Relaxed crystal structures

Cs2Ag2PaTe4 (C222), relaxed in r2SCAN+rVV10:
{"group": "C222", "cell": {"a": 6.707, "b": 15.269, "c": 6.711}, "sites": [["Cs", "4k", 0.25, 0.25, 0.258], ["Ag", "2a", 0, 0, 0], ["Ag", "2c", 0.5, 0, 0.5], ["Pa", "2b", 0, 0.5, 0], ["Te", "8l", 0.2439, 0.1066, 0.7447]]}

LiAgFe2Te4 (I-4), relaxed in r2SCAN+rVV10:
{"group": "I-4", "cell": {"a": 6.281, "c": 11.663}, "sites": [["Ag", "2a", 0, 0, 0], ["Li", "2c", 0, 0.5, 0.25], ["Fe", "2b", 0, 0, 0.5], ["Fe", "2d", 0, 0.5, 0.75], ["Te", "8g", 0.2776, 0.2521, 0.1264]]}

KAgMnTe2 (P4/nmm), relaxed in r2SCAN+rVV10:
{"group": "P4/nmm", "origin": 1, "cell": {"a": 4.428, "c": 15.068}, "sites": [["Mn", "2a", 0, 0, 0], ["Ag", "2b", 0, 0, 0.5], ["Te", "2c", 0, 0.5, 0.1071], ["Te", "2c", 0, 0.5, 0.3792], ["K", "2c", 0, 0.5, 0.7126]]}

AgMn2AlTe4 (P-4m2), relaxed in r2SCAN+rVV10:
{"group": "P-4m2", "cell": {"a": 4.305, "c": 12.301}, "sites": [["Mn", "1a", 0, 0, 0], ["Mn", "1b", 0.5, 0.5, 0], ["Al", "1c", 0.5, 0.5, 0.5], ["Ag", "1d", 0, 0, 0.5], ["Te", "2g", 0, 0.5, 0.1345], ["Te", "2g", 0, 0.5, 0.6415]]}

Mn3AgAsTe2 (P4/nmm), relaxed in r2SCAN+rVV10:
{"group": "P4/nmm", "origin": 1, "cell": {"a": 4.309, "c": 18.411}, "sites": [["Ag", "2a", 0, 0, 0], ["Mn", "2b", 0, 0, 0.5], ["Mn", "4f", 0, 0, 0.1677], ["As", "2c", 0, 0.5, 0.0934], ["Te", "2c", 0, 0.5, 0.7431], ["Te", "2c", 0, 0.5, 0.4103]]}

Ag2Mn4GeTe3 (P-4m2), relaxed in r2SCAN+rVV10:
{"group": "P-4m2", "cell": {"a": 4.339, "c": 13.129}, "sites": [["Ge", "1a", 0, 0, 0], ["Mn", "2g", 0, 0.5, 0.1078], ["Mn", "2g", 0, 0.5, 0.8902], ["Te", "2f", 0.5, 0.5, 0.2362], ["Ag", "2g", 0, 0.5, 0.3815], ["Te", "1d", 0, 0, 0.5]]}

Mn3AgAsTe2 (Imm2), relaxed in r2SCAN+rVV10:
{"group": "Imm2", "cell": {"a": 4.341, "b": 4.319, "c": 18.229}, "sites": [["As", "2b", 0, 0.5, 0], ["Mn", "2a", 0, 0, 0.9239], ["Mn", "2a", 0, 0, 0.4232], ["Mn", "2a", 0, 0, 0.0944], ["Ag", "2a", 0, 0, 0.5912], ["Te", "2b", 0, 0.5, 0.3341], ["Te", "2b", 0, 0.5, 0.6852]]}

AgMn4AsTe3 (Pmm2), relaxed in r2SCAN+rVV10:
{"group": "Pmm2", "cell": {"a": 4.339, "b": 4.309, "c": 12.424}, "sites": [["Ag", "1a", 0, 0, 0], ["As", "1b", 0, 0.5, 0.8849], ["Mn", "1a", 0, 0, 0.7709], ["Mn", "1d", 0.5, 0.5, 0.7785], ["Te", "1c", 0.5, 0, 0.6413], ["Te", "1c", 0.5, 0, 0.1563], ["Mn", "1a", 0, 0, 0.2912], ["Mn", "1d", 0.5, 0.5, 0.2912], ["Te", "1b", 0, 0.5, 0.4221]]}

AgMn2AlTe4 (C2), relaxed in r2SCAN+rVV10:
{"group": "C2", "cell": {"a": 6.144, "b": 6.09, "c": 12.229, "beta": 91.24}, "sites": [["Ag", "2a", 0, 0, 0], ["Mn", "2b", 0, 0.4398, 0.5], ["Mn", "2b", 0, 0.9392, 0.5], ["Al", "2a", 0, 0.4374, 0], ["Te", "4c", 0.22, 0.696, 0.1406], ["Te", "4c", 0.2438, 0.1896, 0.3654]]}

AgMn2GaTe4 (C2), relaxed in r2SCAN+rVV10:
{"group": "C2", "cell": {"a": 6.216, "b": 6.102, "c": 12.048, "beta": 91.6}, "sites": [["Ag", "2a", 0, 0, 0], ["Mn", "2b", 0, 0.4203, 0.5], ["Mn", "2b", 0, 0.9196, 0.5], ["Ga", "2a", 0, 0.4261, 0], ["Te", "4c", 0.2124, 0.6822, 0.1419], ["Te", "4c", 0.2422, 0.1701, 0.3644]]}

AgMn2AlTe4 (I-42m), relaxed in r2SCAN+rVV10:
{"group": "I-42m", "cell": {"a": 6.306, "c": 12.267}, "sites": [["Ag", "2a", 0, 0, 0], ["Al", "2b", 0, 0, 0.5], ["Mn", "4d", 0, 0.5, 0.25], ["Te", "8i", 0.2611, 0.2611, 0.1246]]}

AgMn2AlTe4 (I-4), relaxed in r2SCAN+rVV10:
{"group": "I-4", "cell": {"a": 6.246, "c": 12.514}, "sites": [["Ag", "2a", 0, 0, 0], ["Al", "2c", 0, 0.5, 0.25], ["Mn", "2b", 0, 0, 0.5], ["Mn", "2d", 0, 0.5, 0.75], ["Te", "8g", 0.2478, 0.2614, 0.129]]}
